Relaxed structures from a DFT study of the aqueous cleavage of the Si-H bond of Si(OH)2F-H by water; 3 further explicit waters

They can include metastable forms and fragments. Learned potentials proposed many of the starting structures.

The reactants' complex (1 F, 11 H, 6 O and 1 Si atoms, singlet), relaxed in B3LYP-D4 in a continuum of water:
19
pbc="F F F"
O -1.762 -1.127 -0.106
Si -0.637 -2.122 0.507
O 0.807 -1.408 0.748
F -0.306 -3.295 -0.56
H -1.194 -2.783 1.692
O 0.892 0.803 2.146
O 1.768 -0.107 -1.582
O -0.769 0.862 -1.617
O -0.654 2.448 0.632
H -1.477 -0.395 -0.72
H 0.846 -0.579 1.324
H 0.326 1.444 1.639
H 0.473 0.721 3.016
H 2.025 -0.74 -2.27
H 1.582 -0.654 -0.788
H 0.163 0.56 -1.777
H -1.138 1.099 -2.482
H -0.717 1.977 -0.232
H -0.228 3.295 0.43

The products' complex (1 F, 11 H, 6 O and 1 Si atoms, singlet), relaxed in B3LYP-D4 in a continuum of water:
19
pbc="F F F"
O -0.779 -1.215 1.589
Si 0.375 -1.584 0.517
O 1.806 -0.87 0.757
F 0.629 -3.16 0.686
H -2.983 -2.102 -1.097
O -0.083 -1.291 -1.031
O 0.514 1.31 -1.997
O -0.898 1.425 1.989
O 1.417 1.79 0.516
H -0.917 -0.242 1.776
H 0.31 0.372 -1.793
H -0.988 -1.521 -1.299
H -2.917 -2.15 -1.855
H 1.182 1.275 -2.698
H 1.166 1.784 -0.444
H -0.097 1.719 1.494
H -1.644 1.858 1.546
H 1.819 0.123 0.72
H 2.089 2.48 0.625

An intermediate (1 F, 11 H, 6 O and 1 Si atoms, singlet), relaxed in B3LYP-D4 in a continuum of water:
19
pbc="F F F"
O 0.068 -1.653 0.412
Si -1.396 -1.042 -0.224
O -1.249 -0.029 -1.579
F -1.479 -2.447 -1.279
H -2.739 -1.415 0.285
O -1.253 0.311 0.89
O 0.806 1.476 2.072
O 1.208 1.182 -1.767
O 2.026 0.034 0.375
H 0.318 -2.501 0.017
H -1.345 -0.507 -2.417
H -2.041 0.873 0.896
H -0.039 1.067 1.715
H 0.873 1.188 2.995
H 1.695 0.659 1.129
H 0.278 0.837 -1.747
H 1.13 2.144 -1.674
H 1.327 -0.715 0.398
H 1.809 0.539 -0.496

An intermediate (1 F, 11 H, 6 O and 1 Si atoms, singlet), relaxed in B3LYP-D4 in a continuum of water:
19
pbc="F F F"
O -0.45 -1.208 -0.79
Si -0.271 0.054 -1.884
O -1.456 1.224 -1.941
F -0.909 -0.846 -3.188
H 1.033 0.236 -2.544
O 0.461 1.099 -0.455
O 2.444 -0.098 0.844
O -0.971 1.344 1.77
O 0.115 -1.189 1.878
H -0.822 -2.017 -1.173
H -2.133 1.066 -2.616
H 1.287 0.71 -0.038
H 2.938 0.485 1.441
H 1.798 -0.572 1.416
H -0.143 -1.326 0.933
H -1.934 1.34 1.656
H -0.149 1.285 0.321
H -0.102 -2.01 2.343
H -0.736 0.423 2.027
